Relaxed structures from a DFT study of these cases:
- the reaction Mg(hfac)2* → Mg vacancy + Mg(hfac)2(g) at a top Mg atom (originally bonded to 5 Cl) on MgCl2(10-14)
- the reaction Mg(hfac)* + Cl* + Hhfac(g) → Mg(hfac)2* + HCl(g) at a top Mg atom (originally bonded to 5 Cl) on MgCl2(10-14)
- the reaction Mg* + 2 Cl* → Mg vacancy + MgCl2(g) at a top Mg atom (originally bonded to 5 Cl) on MgCl2(10-14)
- the reaction Mg* + 2 Cl* + 2 Hhfac(g) → Mg vacancy + Mg(hfac)2(g) + 2 HCl(g) at a top Mg atom (originally bonded to 5 Cl) on MgCl2(10-14)
- the etch reaction MgCl2(s) + 2 Hhfac(g) → Mg(hfac)2(g) + 2 HCl(g) of bulk MgCl2 (R-3m)
- a top Mg atom (originally bonded to 5 Cl) carrying 1 hfac (the surface has 1 Cl fewer) on MgCl2(10-14)
- a top Mg atom (originally bonded to 5 Cl) carrying 2 hfac (the surface has 2 Cl fewer) on MgCl2(10-14)

They can include metastable forms and reference structures, such as a clean host or a free molecule. Learned potentials proposed many of the starting structures, and made any amorphous part.

A slab (C10Cl46F12H2Mg24O4), relaxed in r2SCAN+rVV10 with the first 18 atoms held:
98
Lattice="13.0282 0 0 -5.1109 11.9838 0 0 0 27.5" pbc="T T F"
Cl 9.892 1.832 6.002
Cl 6.869 3.83 6.003
Cl 3.846 5.826 6.003
Cl 0.823 7.823 6.002
Cl -2.2 9.82 6
Cl 7.805 11.818 6
Cl 5.068 1.102 6.438
Cl 2.045 3.099 6.439
Cl -0.978 5.096 6.438
Cl 9.027 7.093 6.437
Cl 6.004 9.091 6.437
Cl 2.981 11.088 6.437
Mg 7.574 1.609 6.532
Mg 4.551 3.606 6.533
Mg 1.528 5.603 6.533
Mg -1.496 7.6 6.531
Mg 8.51 9.597 6.531
Mg 5.486 11.595 6.531
Mg 4.963 0.936 8.915
Mg 1.935 2.923 8.92
Mg -1.095 4.924 8.921
Mg 8.91 6.936 8.918
Cl -1.643 7.382 8.949
Cl 3.443 8.507 8.945
Mg 5.896 8.924 8.921
Cl 0.427 10.493 8.933
Mg 2.881 10.933 8.915
Cl 2.499 0.502 8.98
Cl 7.441 1.397 8.964
Cl -0.534 2.489 9.013
Cl 4.415 3.381 8.958
Cl 9.484 4.505 9.026
Cl 1.381 5.37 8.952
Cl 6.468 6.499 8.992
Cl 8.358 9.397 8.951
Cl 5.347 11.39 8.966
Cl 4.921 0.816 11.414
Cl 1.902 2.835 11.423
Cl -1.114 4.872 11.426
Cl 3.945 5.949 11.408
Cl 8.853 6.923 11.416
Cl 0.901 7.92 11.399
Cl 5.811 8.846 11.429
Cl -2.128 9.948 11.409
Mg 0.341 10.368 11.426
Cl 2.796 10.809 11.432
Mg 2.462 0.419 11.497
Mg -0.566 2.429 11.517
Mg 9.446 4.51 11.547
Mg 6.414 6.416 11.529
Mg 3.371 8.378 11.452
Cl 7.031 4.003 11.674
Cl 7.899 11.962 11.674
Cl 9.987 2.056 11.78
Mg 3.807 5.664 13.823
Mg 0.773 7.663 13.822
Mg -2.236 9.669 13.828
Cl 3.233 8.207 13.933
Cl 0.22 10.176 13.901
Cl 2.566 0.254 14.007
Cl -0.498 2.383 13.968
Cl 9.428 4.713 14.021
Cl 6.209 6.397 14.017
Cl 4.56 3.436 14.144
Mg 6.948 3.995 14.244
Mg -4.935 11.88 14.176
Mg 10.078 2.402 14.261
Cl 8.47 9.52 14.281
Cl 1.496 5.453 14.38
Cl -1.524 7.473 14.423
F 9.591 0.234 14.543
O 7.98 2.189 14.554
F 2.697 11.083 15.023
C 8.568 0.085 15.465
C 7.802 1.416 15.56
O 12.232 0.124 15.856
O 10.326 2.311 16.2
O 6.76 3.989 16.249
F 4.011 11.694 16.612
C 7.084 1.678 16.701
C 6.653 2.994 16.984
C 12.39 0.363 17.077
F -3.572 11.43 17.051
C 10.777 2.21 17.357
H 7.004 0.92 17.465
C 11.733 1.317 17.85
F 9.599 4.224 17.802
F 7.859 10.192 17.841
C -4.709 11.446 17.774
F 4.721 3.594 18.175
C 10.134 3.16 18.392
C 6.012 3.276 18.356
H 11.994 1.39 18.894
F 9.142 2.503 19.036
F 6.615 4.303 18.953
F -4.399 11.844 19.011
F 6.064 2.219 19.178
F 11.006 3.578 19.316

A slab (C10Cl46F12H2Mg24O4), relaxed in r2SCAN+rVV10 with the first 18 atoms held:
98
Lattice="13.0282 0 0 -5.1109 11.9838 0 0 0 27.5" pbc="T T F"
Cl 9.892 1.832 6.002
Cl 6.869 3.83 6.003
Cl 3.846 5.826 6.003
Cl 0.823 7.823 6.002
Cl -2.2 9.82 6
Cl 7.805 11.818 6
Cl 5.068 1.102 6.438
Cl 2.045 3.099 6.439
Cl -0.978 5.096 6.438
Cl 9.027 7.093 6.437
Cl 6.004 9.091 6.437
Cl 2.981 11.088 6.437
Mg 7.574 1.609 6.532
Mg 4.551 3.606 6.533
Mg 1.528 5.603 6.533
Mg -1.496 7.6 6.531
Mg 8.51 9.597 6.531
Mg 5.486 11.595 6.531
Mg 4.967 0.949 8.918
Mg 1.94 2.937 8.918
Mg -1.09 4.93 8.921
Cl 1.389 5.383 8.949
Mg 8.916 6.928 8.93
Cl -1.642 7.382 8.949
Cl 3.445 8.494 8.948
Mg 5.895 8.925 8.92
Cl 0.416 10.501 8.924
Mg 2.879 10.927 8.913
Cl 2.501 0.52 8.981
Cl 7.444 1.401 8.964
Cl -0.533 2.505 9.032
Cl 4.423 3.396 8.956
Cl 6.477 6.492 9.021
Cl 8.361 9.392 8.951
Cl 5.345 11.392 8.959
Cl 9.487 4.489 9.069
Cl 4.928 0.836 11.412
Cl 1.928 2.875 11.412
Cl -1.089 4.894 11.424
Cl 8.889 6.925 11.427
Cl 0.895 7.919 11.389
Cl 5.811 8.88 11.417
Cl -2.155 9.987 11.443
Mg 0.336 10.374 11.41
Cl 2.794 10.814 11.409
Mg 2.47 0.46 11.5
Cl 3.984 5.949 11.502
Mg 3.369 8.383 11.458
Cl 12.98 0.034 11.594
Mg -0.54 2.489 11.551
Mg 9.481 4.489 11.598
Mg 6.448 6.45 11.555
Cl 7.07 4.033 11.837
Cl 10.033 2.018 11.948
Mg 0.746 7.69 13.82
Mg 3.893 5.797 13.945
Cl 3.195 8.284 13.934
Mg -2.222 9.826 13.877
Cl 0.264 10.207 13.856
Mg 12.946 0.035 14.023
Cl 2.483 0.367 13.981
Cl -0.333 2.494 14.022
Cl 9.639 4.693 14.029
Cl 6.309 6.609 14.005
Mg 7.198 4.263 14.411
Cl 1.548 5.511 14.404
Mg 10.194 2.309 14.458
Cl -1.558 7.596 14.451
Cl 8.491 9.769 14.489
Cl 4.807 3.697 14.62
O 11.005 0.299 14.966
O 8.009 2.358 14.997
F 5.59 9.684 15.03
F 2.777 11.714 15.182
F 5.884 0.275 15.843
C 7.192 0.4 16.108
C 7.524 1.895 16.094
C 5.575 11.786 16.112
C 5.53 10.251 16.226
O 10.493 2.694 16.393
O 7.418 4.776 16.351
F 4.397 9.858 16.828
F 6.553 9.806 16.974
C 7.196 2.591 17.235
C 10.406 0.493 17.27
C 10.42 1.901 17.346
C 7.241 4.001 17.301
F 2.304 11.807 17.298
H 6.869 2.037 18.103
H 5.085 11.91 18.165
F 9.952 3.788 18.711
C 6.955 4.674 18.658
F 5.67 5.07 18.678
C 10.386 2.531 18.753
F 7.724 5.743 18.833
F 11.626 2.529 19.266
F 9.594 1.835 19.583
F 7.141 3.84 19.691

A molecule (C10F12H2MgO4), relaxed in r2SCAN+rVV10:
29
C10F12H2MgO4
Mg 0 -0.007 -0.002
O -0.909 0.395 -1.674
C -0.359 0.762 -2.746
C -1.352 1.009 -3.894
F -2.044 -0.108 -4.146
F -2.22 1.967 -3.545
F -0.75 1.389 -5.027
C 1.003 0.957 -2.977
C 1.949 0.749 -1.972
C 3.435 0.978 -2.29
F 3.938 1.911 -1.473
F 4.121 -0.156 -2.099
F 3.64 1.378 -3.552
O 1.737 0.381 -0.787
H 1.332 1.274 -3.953
O -0.543 0.938 1.609
C -0.909 0.407 2.691
C -1.281 1.425 3.782
F -0.233 2.215 4.044
F -2.289 2.196 3.358
F -1.657 0.843 4.928
C -1.004 -0.956 2.977
C -0.681 -1.923 2.025
C -0.803 -3.409 2.403
F 0.392 -4.003 2.296
F -1.65 -4.024 1.57
F -1.246 -3.591 3.654
O -0.284 -1.734 0.845
H -1.334 -1.267 3.954
